Relaxed point defects in Mg4Se3S (R3m)

Each is one defect in a periodic cell, named by the atoms that it adds and removes. Nearby atoms may have rearranged, and its site needn't be the most stable one. Unless it was free, the lattice is the bulk crystal's, which may come from another functional.

One interstitial As atom (AsMg28S7Se21, charge -3), loosely relaxed in r2SCAN+rVV10:
57
Lattice="-10.3502 -3.5854 0 -8.2802 7.1708 0 -2.07 -1.1951 -13.5403" pbc="T T T"
Mg -6.454 -1.155 -13.51
Mg -10.138 -1.61 -13.36
Mg -11.092 5.605 -13.414
As -13.238 4.027 -13.305
S -16.405 0.146 -12.88
S -11.167 -3.858 -12.84
S -12.172 -0.166 -12.786
S -8.371 0.174 -12.776
S -4.443 0.33 -12.8
S -9.872 3.421 -12.785
S -8.182 -3.036 -12.403
Mg -14.415 3.832 -10.929
Mg -10.019 -3.48 -10.646
Mg -16.459 0.133 -10.436
Mg -12.308 0.054 -10.366
Mg -3.986 0.146 -10.443
Mg -10.202 3.675 -10.417
Mg -8.2 0.068 -10.341
Se -14.373 1.421 -9.679
Se -12.315 4.896 -9.559
Se -12.204 -2.338 -9.474
Se -6.097 1.328 -9.511
Se -8.144 4.917 -9.474
Se -10.271 1.295 -9.41
Se -8.1 -2.234 -9.264
Mg -14.447 1.319 -7.114
Mg -6.113 1.222 -6.985
Mg -12.292 4.872 -6.994
Mg -12.309 -2.464 -6.921
Mg -10.311 1.207 -6.866
Mg -8.303 4.857 -6.914
Mg -8.214 -2.312 -6.797
Se -14.387 -1.094 -6.194
Se -8.179 2.393 -6.089
Se -12.403 2.454 -6.071
Se -6.101 -1.138 -5.999
Se -16.516 2.407 -6.049
Se -10.313 -1.164 -5.907
Se -10.317 5.983 -5.886
Mg -4.093 2.408 -3.634
Mg -8.11 2.151 -3.54
Mg -16.697 2.342 -3.495
Mg -12.432 2.335 -3.489
Mg -6.211 -1.279 -3.448
Mg -10.376 -1.346 -3.33
Se -10.2 3.22 -2.718
Se -6.152 3.534 -2.657
Se -12.427 -0.031 -2.601
Se -4.298 0.119 -2.629
Se -14.561 3.489 -2.615
Se -8.262 -0.177 -2.473
Se -18.772 3.43 -2.533
Mg -10.626 5.693 -2.375
Mg -9.699 3.273 -0.106
Mg -15.253 3.503 -0.088
Mg -5.856 3.553 -0.069
Mg -12.272 0.162 -0.022

One interstitial As atom (AsMg28S7Se21, charge -1), loosely relaxed in r2SCAN+rVV10:
57
Lattice="-10.3502 -3.5854 0 -8.2802 7.1708 0 -2.07 -1.1951 -13.5403" pbc="T T T"
Mg -5.983 -1.389 -13.467
Mg -14.532 -1.052 -13.485
Mg -16.693 2.457 -13.502
Mg -10.273 -0.918 -13.446
Mg -12.474 2.41 -13.433
S -10.301 -3.321 -12.786
S -8.027 -0.156 -12.774
S -16.57 0.093 -12.775
S -4.219 0.216 -12.759
S -12.482 -0.004 -12.733
S -10.027 2.484 -12.669
S -14.649 3.47 -12.718
As -11.188 4.515 -12.642
Mg -10.4 -3.573 -10.36
Mg -8.319 0.065 -10.354
Mg -10.484 3.613 -10.357
Mg -4.145 -0.075 -10.328
Mg -16.616 0.001 -10.33
Mg -12.455 0.008 -10.299
Mg -14.543 3.605 -10.29
Se -8.341 4.788 -9.467
Se -12.458 -2.399 -9.431
Se -8.345 -2.344 -9.432
Se -14.539 1.195 -9.422
Se -10.405 1.209 -9.359
Se -6.22 1.201 -9.433
Se -12.549 4.792 -9.217
Mg -12.402 -2.397 -6.885
Mg -8.274 -2.336 -6.889
Mg -14.478 1.215 -6.878
Mg -6.223 1.23 -6.883
Mg -8.293 4.82 -6.914
Mg -10.364 1.259 -6.84
Mg -12.471 4.839 -6.71
Se -14.467 -1.188 -6.015
Se -10.354 -1.141 -6.013
Se -16.555 2.428 -6.032
Se -8.275 2.449 -5.971
Se -6.265 -1.116 -5.878
Se -12.441 2.416 -5.913
Se -10.331 5.999 -5.924
Mg -10.282 -1.045 -3.479
Mg -4.04 2.392 -3.465
Mg -16.487 2.458 -3.474
Mg -12.384 2.452 -3.365
Mg -8.229 2.488 -3.401
Mg -6.184 -1.102 -3.323
Mg -10.256 6.015 -3.346
Se -10.244 -3.434 -2.67
Se -6.088 3.638 -2.632
Se -4.054 0.03 -2.5
Se -12.376 0.053 -2.52
Se -8.247 0.126 -2.481
Se -10.309 3.624 -2.494
Se -14.465 3.655 -2.522
Mg -10.299 -3.01 -0.153
Mg -5.844 3.352 -0.103

One interstitial As atom (AsMg28S7Se21, charge +1), relaxed in r2SCAN+rVV10:
57
Lattice="-10.3502 -3.5854 0 -8.2802 7.1708 0 -2.07 -1.1951 -13.5403" pbc="T T T"
Mg -14.466 -1.003 -13.519
Mg -6.255 -0.372 -13.489
Mg -16.766 2.324 -13.479
S -10.585 -3.656 -12.867
S -16.661 -0.061 -12.779
S -12.347 -0.045 -12.752
S -8.541 0.3 -12.841
S -10.443 3.726 -12.764
S -4.093 0.248 -12.72
As -7.286 -2.52 -12.47
S -14.402 2.697 -12.489
Mg -10.455 -3.687 -10.47
Mg -8.325 0.15 -10.426
Mg -16.569 -0.053 -10.337
Mg -12.391 -0.087 -10.317
Mg -4.141 0.007 -10.301
Mg -10.325 3.598 -10.329
Mg -14.226 3.272 -10.109
Se -8.158 -2.459 -10.048
Se -12.376 -2.454 -9.398
Se -6.236 1.146 -9.424
Se -10.383 1.208 -9.429
Se -12.377 4.787 -9.394
Se -8.248 4.767 -9.435
Se -14.474 0.948 -9.265
Mg -12.403 -2.438 -6.852
Mg -10.341 1.221 -6.874
Mg -6.202 1.199 -6.863
Mg -8.284 4.781 -6.874
Mg -8.205 -2.376 -6.775
Mg -12.373 4.754 -6.832
Mg -14.448 1.096 -6.734
Se -10.31 -1.199 -6.077
Se -16.532 2.399 -6.055
Se -6.156 -1.191 -5.969
Se -8.266 2.397 -6.005
Se -14.466 -1.289 -5.909
Se -12.406 2.376 -5.943
Se -10.334 5.955 -5.935
Mg -10.372 -1.164 -3.481
Mg -8.301 2.417 -3.45
Mg -16.578 2.45 -3.472
Mg -6.229 -1.179 -3.373
Mg -12.448 2.398 -3.382
Mg -4.167 2.369 -3.371
Mg -10.4 5.991 -3.378
Se -10.391 -3.552 -2.611
Se -8.309 0.024 -2.579
Se -6.237 3.646 -2.601
Se -12.438 0.004 -2.534
Se -14.513 3.603 -2.499
Se -10.365 3.594 -2.528
Se -4.175 -0.002 -2.37
Mg -0.199 0.063 -0.071
Mg -6.364 3.813 -0.062
Mg -8.3 -0.088 -0.025
Mg -10.143 3.465 -0.01

One interstitial As atom (AsMg28S7Se21, charge +3), relaxed in r2SCAN+rVV10:
57
Lattice="-10.3502 -3.5854 0 -8.2802 7.1708 0 -2.07 -1.1951 -13.5403" pbc="T T T"
Mg -8.285 2.361 -13.521
Mg -14.534 -1.241 -13.425
Mg -10.403 -1.169 -13.408
Mg -6.239 -1.241 -13.426
Mg -16.583 2.381 -13.441
Mg -12.474 2.379 -13.423
Mg -10.32 5.961 -13.425
S -10.37 3.541 -12.876
S -10.335 -3.566 -12.78
S -4.157 -0.059 -12.838
S -16.59 -0.001 -12.813
S -12.492 0.002 -12.773
S -8.287 -0.019 -12.815
S -14.533 3.56 -12.82
Mg -8.3 0.003 -10.355
Mg -4.158 0.006 -10.397
Mg -10.341 3.526 -10.43
Mg -14.558 3.555 -10.376
Mg -10.339 -3.585 -10.327
Mg -16.591 -0.001 -10.346
Mg -12.46 -0.017 -10.319
Se -12.434 4.75 -9.634
Se -12.438 -2.426 -9.466
Se -14.516 1.199 -9.452
Se -10.385 1.182 -9.457
Se -6.215 1.179 -9.479
Se -8.33 4.77 -9.484
Se -8.277 -2.37 -9.438
Mg -12.435 4.772 -7.187
Mg -6.164 1.235 -6.952
Mg -8.297 4.696 -6.958
Mg -12.429 -2.366 -6.936
Mg -8.333 -2.402 -6.913
Mg -14.58 1.224 -6.932
Mg -10.337 1.171 -6.925
Se -14.47 -1.16 -6.043
Se -10.374 -1.195 -5.972
Se -8.271 2.337 -6.034
Se -16.64 2.393 -6.039
Se -6.154 -1.228 -5.92
Se -12.445 2.461 -5.912
Se -10.424 5.925 -5.924
As -12.443 4.775 -4.207
Mg -16.481 2.303 -3.536
Mg -4.236 2.31 -3.538
Mg -8.301 2.498 -3.524
Mg -10.363 -1.21 -3.434
Mg -6.593 -1.01 -3.34
Mg -12.433 1.986 -3.336
Mg -10.028 6.174 -3.344
Se -4.174 -0.174 -2.636
Se -6.206 3.556 -2.565
Se -14.39 3.65 -2.645
Se -10.505 3.667 -2.631
Se -10.071 -3.539 -2.463
Se -12.511 -0.289 -2.457
Se -8.509 0.212 -2.445

One interstitial As atom (AsMg28S7Se21, charge -2, atomic moments summing to 0.6 μB), relaxed in r2SCAN+rVV10:
57
Lattice="-10.3502 -3.5854 0 -8.2802 7.1708 0 -2.07 -1.1951 -13.5403" pbc="T T T"
Mg -6.301 -1.005 -13.532
Mg -9.944 -1.57 -13.388
Mg -10.889 5.786 -13.438
As -13.072 4.083 -13.159
S -7.742 -2.958 -12.855
S -16.399 0.136 -12.858
S -12.107 -0.206 -12.783
S -8.305 0.26 -12.776
S -4.297 0.351 -12.767
S -9.965 3.504 -12.781
S -10.891 -3.804 -12.742
Mg -14.456 3.807 -10.881
Mg -10.314 -3.565 -10.395
Mg -12.368 0.019 -10.374
Mg -16.53 0.109 -10.41
Mg -8.264 0.09 -10.364
Mg -4.09 0.102 -10.373
Mg -10.336 3.638 -10.392
Se -14.435 1.391 -9.69
Se -8.24 -2.309 -9.467
Se -6.178 1.303 -9.492
Se -12.4 4.875 -9.475
Se -12.362 -2.349 -9.374
Se -10.341 1.256 -9.427
Se -8.259 4.817 -9.414
Mg -14.485 1.277 -7.115
Mg -6.157 1.206 -6.96
Mg -8.259 -2.352 -6.937
Mg -10.35 1.173 -6.882
Mg -12.334 4.848 -6.914
Mg -12.38 -2.483 -6.812
Mg -8.363 4.805 -6.849
Se -14.448 -1.112 -6.136
Se -16.563 2.397 -6.103
Se -12.433 2.41 -6.086
Se -8.235 2.355 -6.067
Se -6.179 -1.173 -6.032
Se -10.32 -1.204 -5.944
Se -10.355 5.953 -5.763
Mg -4.105 2.408 -3.58
Mg -6.196 -1.278 -3.462
Mg -8.139 2.168 -3.527
Mg -16.659 2.346 -3.547
Mg -12.433 2.303 -3.525
Mg -10.334 -1.295 -3.365
Se -10.236 3.245 -2.686
Se -14.539 3.472 -2.674
Mg -10.491 5.761 -2.672
Se -12.408 -0.043 -2.588
Se -4.245 0.088 -2.61
Se -6.178 3.555 -2.65
Se -10.393 -3.676 -2.485
Se -8.228 -0.154 -2.468
Mg -9.709 3.214 -0.133
Mg -15.062 3.518 -0.133
Mg -5.918 3.654 -0.08
Mg -12.231 0.197 -0.02

One interstitial As atom (AsMg28S7Se21, atomic moments summing to 0.5 μB), relaxed in r2SCAN+rVV10:
57
Lattice="-10.3502 -3.5854 0 -8.2802 7.1708 0 -2.07 -1.1951 -13.5403" pbc="T T T"
Mg -6.091 -1.331 -13.495
Mg -14.565 -1.022 -13.531
Mg -10.271 -0.954 -13.476
Mg -12.581 2.344 -13.478
Mg -16.685 2.461 -13.531
S -16.579 0.118 -12.755
S -4.267 0.24 -12.784
As -11.232 4.548 -12.833
S -10.258 -3.312 -12.727
S -8.094 -0.088 -12.741
S -12.479 -0.035 -12.748
S -14.656 3.506 -12.735
S -10.126 2.598 -12.596
Mg -10.348 -3.541 -10.299
Mg -16.558 0.019 -10.31
Mg -12.426 -0.003 -10.302
Mg -8.258 0.003 -10.302
Mg -4.145 0.019 -10.345
Mg -10.313 3.506 -10.268
Mg -14.53 3.576 -10.311
Se -12.422 4.775 -9.46
Se -8.285 4.806 -9.451
Se -12.434 -2.395 -9.417
Se -8.275 -2.375 -9.379
Se -14.487 1.198 -9.407
Se -6.203 1.22 -9.416
Se -10.346 1.128 -9.337
Mg -12.412 -2.381 -6.859
Mg -14.484 1.222 -6.852
Mg -6.21 1.231 -6.86
Mg -12.413 4.826 -6.879
Mg -8.279 4.811 -6.88
Mg -8.262 -2.363 -6.836
Mg -10.343 1.215 -6.806
Se -14.474 -1.173 -5.99
Se -10.344 -1.178 -5.974
Se -6.195 -1.153 -5.963
Se -16.56 2.412 -5.972
Se -12.42 2.439 -5.984
Se -8.269 2.433 -5.961
Se -10.337 5.995 -5.956
Mg -10.32 -1.1 -3.443
Mg -6.185 -1.131 -3.4
Mg -16.536 2.442 -3.415
Mg -8.256 2.448 -3.398
Mg -4.093 2.412 -3.443
Mg -12.405 2.46 -3.432
Mg -10.311 6.012 -3.378
Se -6.152 3.625 -2.558
Se -10.308 -3.48 -2.545
Se -4.098 0.034 -2.515
Se -12.403 0.07 -2.547
Se -8.254 0.071 -2.5
Se -14.482 3.644 -2.541
Se -10.333 3.617 -2.507
Mg -10.292 -2.808 -0.072
Mg -5.878 3.406 -0.041

One interstitial As atom (AsMg28S7Se21, charge +2, atomic moments summing to 0.6 μB), relaxed in r2SCAN+rVV10:
57
Lattice="-10.3502 -3.5854 0 -8.2802 7.1708 0 -2.07 -1.1951 -13.5403" pbc="T T T"
Mg -14.545 -1.252 -13.457
Mg -6.266 -1.264 -13.469
Mg -8.306 2.338 -13.51
Mg -12.509 2.412 -13.472
Mg -10.377 5.959 -13.474
Mg -10.424 -1.181 -13.45
Mg -16.661 2.335 -13.373
S -10.391 3.546 -12.875
S -10.409 -3.566 -12.765
S -16.6 -0.061 -12.761
S -4.198 -0.063 -12.827
S -12.505 0.027 -12.821
S -8.312 -0.043 -12.795
S -14.578 3.544 -12.785
Mg -12.455 0.037 -10.372
Mg -4.164 -0.008 -10.391
Mg -10.335 3.552 -10.431
Mg -10.368 -3.569 -10.329
Mg -16.55 -0.048 -10.319
Mg -8.302 -0.01 -10.34
Mg -14.547 3.567 -10.342
Se -12.42 4.751 -9.579
Se -12.455 -2.363 -9.533
Se -10.376 1.204 -9.463
Se -8.282 4.768 -9.54
Se -8.293 -2.384 -9.42
Se -6.215 1.146 -9.434
Se -14.505 1.204 -9.419
Mg -12.273 4.873 -7.108
Mg -12.333 -2.268 -7.008
Mg -8.144 4.774 -7.015
Mg -8.262 -2.385 -6.881
Mg -14.487 1.248 -6.882
Mg -10.269 1.248 -6.921
Mg -6.115 1.217 -6.899
Se -10.179 6.073 -6.171
Se -8.201 2.416 -6.054
Se -14.407 -1.156 -6.031
Se -10.296 -1.118 -5.997
Se -16.526 2.421 -5.972
Se -6.106 -1.226 -5.916
Se -12.372 2.494 -5.892
As -12.39 4.731 -4.221
Mg -10.128 6.153 -3.587
Mg -10.407 -1.199 -3.453
Mg -4.257 2.278 -3.513
Mg -8.347 2.409 -3.532
Mg -16.616 2.257 -3.44
Mg -6.545 -1.241 -3.295
Mg -12.638 2.111 -3.251
Se -4.199 -0.193 -2.623
Se -10.512 3.642 -2.643
Se -10.262 -3.557 -2.51
Se -12.542 -0.228 -2.486
Se -8.463 0.105 -2.486
Se -6.272 3.476 -2.547
Se -14.651 3.496 -2.41
